Relaxed crystal structures

Ge2TeSe (R-3m), relaxed in r2SCAN:
{"group": "R-3m", "cell": {"a": 4.108, "c": 20.02}, "sites": [["Ge", "6c", 0, 0, 0.2447], ["Te", "3a", 0, 0, 0], ["Se", "3b", 0, 0, 0.5]]}

GeOS (I212121), relaxed in r2SCAN:
{"group": "I2_12_12_1", "cell": {"a": 4.926, "b": 5.812, "c": 8.428}, "sites": [["Ge", "4c", 0, 0.25, 0.1185], ["S", "4a", 0.2494, 0, 0.25], ["O", "4b", 0.25, 0.386, 0]]}

GeOS (I212121), relaxed in r2SCANh:
{"group": "I2_12_12_1", "cell": {"a": 4.916, "b": 5.797, "c": 8.424}, "sites": [["Ge", "4c", 0, 0.25, 0.1184], ["S", "4a", 0.2485, 0, 0.25], ["O", "4b", 0.25, 0.3842, 0]]}

Ge4O3S5 (P2), relaxed in r2SCAN:
{"group": "P2", "cell": {"a": 5.093, "b": 5.737, "c": 8.655, "beta": 90.64}, "sites": [["Ge", "2e", 0.7302, 0.25, 0.126], ["Ge", "2e", 0.7432, 0.7452, 0.3875], ["S", "2e", 0.9767, -0.0128, 0.2446], ["S", "2e", 0.4937, 0.4751, 0.2783], ["S", "1a", 0, 0.4822, 0], ["O", "1c", 0.5, 0.1123, 0], ["O", "1b", 0, 0.6204, 0.5], ["O", "1d", 0.5, 0.886, 0.5]]}

Ge4O3Se5 (P2), relaxed in r2SCAN:
{"group": "P2", "cell": {"a": 5.145, "b": 6.026, "c": 9.105, "beta": 90.57}, "sites": [["Ge", "2e", 0.7227, 0.25, 0.1252], ["Ge", "2e", 0.7418, 0.7432, 0.3909], ["Se", "2e", 0.9867, -0.0188, 0.2401], ["Se", "2e", 0.4754, 0.4646, 0.2883], ["Se", "1a", 0, 0.4932, 0], ["O", "1c", 0.5, 0.1209, 0], ["O", "1b", 0, 0.6321, 0.5], ["O", "1d", 0.5, 0.8755, 0.5]]}

Ge3SiO4Se4 (P-4), relaxed in r2SCAN:
{"group": "P-4", "cell": {"a": 5.232, "c": 9.048}, "sites": [["Si", "1a", 0, 0, 0], ["Ge", "2g", 0, 0.5, 0.2023], ["Ge", "1d", 0.5, 0.5, 0.5], ["O", "4h", 0.1154, 0.2445, 0.0917], ["Se", "4h", 0.2645, 0.768, 0.344]]}

Ge4SiO4Se6 (I-4), relaxed in r2SCAN:
{"group": "I-4", "cell": {"a": 8.285, "c": 12.566}, "sites": [["Si", "2c", 0, 0.5, 0.25], ["Ge", "8g", 0.0532, 0.2066, 0.0993], ["O", "8g", 0.1045, 0.3757, 0.178], ["Se", "4e", 0, 0, 0.2233], ["Se", "8g", 0.2924, 0.1722, 0.001]]}

Ge4SiO4Te2Se4 (I-4), relaxed in r2SCAN:
{"group": "I-4", "cell": {"a": 8.539, "c": 12.123}, "sites": [["Si", "2c", 0, 0.5, 0.25], ["Ge", "8g", 0.0531, 0.2077, 0.1029], ["O", "8g", 0.1034, 0.381, 0.1753], ["Te", "4e", 0, 0, 0.2518], ["Se", "8g", 0.2863, 0.1667, 0.0027]]}

Ge4SiO4Te2S4 (I-4), relaxed in r2SCANh:
{"group": "I-4", "cell": {"a": 8.588, "c": 11.551}, "sites": [["Si", "2c", 0, 0.5, 0.25], ["Ge", "8g", 0.0494, 0.202, 0.1028], ["O", "8g", 0.0978, 0.378, 0.1719], ["Te", "4e", 0, 0, 0.2611], ["S", "8g", 0.2648, 0.1586, 0.002]]}

Ge4SiO4TeSe5 (P-4), relaxed in r2SCAN:
{"group": "P-4", "cell": {"a": 8.418, "c": 12.342}, "sites": [["Si", "2g", 0, 0.5, 0.2496], ["Ge", "4h", 0.0538, 0.2083, 0.1013], ["Ge", "4h", 0.552, 0.7055, 0.6009], ["O", "4h", 0.1051, 0.3802, 0.1763], ["O", "4h", 0.6023, 0.8764, 0.6771], ["Te", "2e", 0, 0, 0.2479], ["Se", "2f", 0.5, 0.5, 0.727], ["Se", "4h", 0.2893, 0.1694, 0.0015], ["Se", "4h", 0.7887, 0.6692, 0.5024]]}

Ge4SiO4TeSe5 (C2), relaxed in r2SCAN:
{"group": "I2", "cell": {"a": 8.563, "b": 12.342, "c": 8.268, "beta": 89.57}, "sites": [["Si", "2b", 0.5, 0.25, 0], ["Ge", "4c", 0.2077, 0.1057, 0.0537], ["Ge", "4c", -0.0523, -0.0965, 0.2066], ["O", "4c", 0.3798, 0.1767, 0.1059], ["O", "4c", -0.1019, -0.1766, 0.3768], ["Te", "2a", 0, 0.2515, 0], ["Se", "2a", 0, -0.2231, 0], ["Se", "4c", 0.1662, 0.0047, 0.2927], ["Se", "4c", -0.2856, 0.0011, 0.1731]]}

Ge4SiO4TeSe5 (C2221), relaxed in r2SCAN:
{"group": "C222_1", "cell": {"a": 11.657, "b": 12.481, "c": 12.08}, "sites": [["Si", "4b", 0, 0.7136, 0.25], ["Ge", "8c", 0.3137, 0.0791, 0.129], ["Ge", "8c", 0.099, 0.8804, 0.0776], ["O", "8c", 0.3855, 0.14, 0.2417], ["O", "8c", 0.0061, 0.7851, 0.1382], ["Te", "4a", 0.4689, 0, 0], ["Se", "4a", 0.9659, 0, 0], ["Se", "8c", 0.2037, 0.2202, 0.0528], ["Se", "8c", 0.2058, 0.9503, 0.2268]]}
